Relaxed crystal structures

Mn11Si5 (Amm2), relaxed in r2SCAN:
{"group": "Amm2", "cell": {"a": 4.831, "b": 12.111, "c": 6.984}, "sites": [["Mn", "8f", 0.2524, 0.3309, 0], ["Mn", "2a", 0, 0, 0.235], ["Mn", "4d", 0, 0.1231, 0.8826], ["Mn", "2b", 0.5, 0, 0.7595], ["Mn", "4e", 0.5, 0.1208, 0.1234], ["Mn", "2a", 0, 0, 0.5955], ["Si", "4d", 0, 0.3003, 0.7018], ["Si", "2b", 0.5, 0, 0.4031], ["Si", "4e", 0.5, 0.3014, 0.2999]]}

Mn2Si (C2/m), relaxed in r2SCAN:
{"group": "C2/m", "cell": {"a": 6.988, "b": 12.093, "c": 14.504, "beta": 90.16}, "sites": [["Mn", "4i", 0.5946, 0, 0.0813], ["Mn", "4g", 0, 0.3278, 0], ["Mn", "8j", 0.0007, 0.3306, 0.1677], ["Mn", "8j", -0.0007, 0.3342, 0.3336], ["Mn", "4h", 0, 0.3331, 0.5], ["Mn", "4i", 0.2312, 0, 0.0859], ["Mn", "8j", 0.8822, 0.1222, 0.0838], ["Mn", "4i", 0.7569, 0, 0.2517], ["Mn", "8j", 0.1213, 0.1215, 0.2521], ["Mn", "4i", 0.2445, 0, 0.4157], ["Mn", "8j", 0.8785, 0.1215, 0.418], ["Si", "8j", 0.7024, 0.3009, 0.0857], ["Si", "4i", 0.4005, 0, 0.2462], ["Si", "8j", 0.2995, 0.3006, 0.2517], ["Si", "4i", 0.6006, 0, 0.4176], ["Si", "8j", 0.6998, 0.2999, 0.4167]]}

Mn2Si (Cmcm), relaxed in r2SCAN:
{"group": "Cmcm", "cell": {"a": 12.126, "b": 20.963, "c": 4.828}, "sites": [["Mn", "4c", 0, 0.0313, 0.25], ["Mn", "8e", 0.1727, 0, 0], ["Mn", "16h", 0.3339, 0.1669, -0.0003], ["Mn", "4c", 0, 0.9095, 0.25], ["Mn", "4c", 0, 0.247, 0.25], ["Mn", "4c", 0, 0.5815, 0.25], ["Mn", "8g", 0.1225, 0.7923, 0.25], ["Mn", "8g", 0.1243, 0.1276, 0.25], ["Mn", "8g", 0.1204, 0.4593, 0.25], ["Si", "4c", 0, 0.3661, 0.25], ["Si", "4c", 0, 0.7003, 0.25], ["Si", "8g", 0.2997, 0.7339, 0.25], ["Si", "8g", 0.3022, 0.0671, 0.25], ["Si", "8g", 0.2996, 0.3997, 0.25]]}

Mn3Si (I4/mmm), relaxed in r2SCANh:
{"group": "I4/mmm", "cell": {"a": 3.892, "c": 7.337}, "sites": [["Si", "2a", 0, 0, 0], ["Mn", "2b", 0, 0, 0.5], ["Mn", "4d", 0, 0.5, 0.25]]}

Mn3Si5 (P-4n2), relaxed in r2SCAN:
{"group": "P-4n2", "cell": {"a": 5.429, "c": 12.887}, "sites": [["Mn", "2a", 0, 0, 0], ["Mn", "2d", 0, 0.5, 0.75], ["Mn", "4e", 0, 0, 0.3232], ["Mn", "4h", 0, 0.5, 0.0862], ["Si", "4f", 0.1633, 0.3367, 0.25], ["Si", "8i", 0.3488, 0.2228, 0.0557], ["Si", "8i", 0.3174, 0.3419, 0.6542]]}
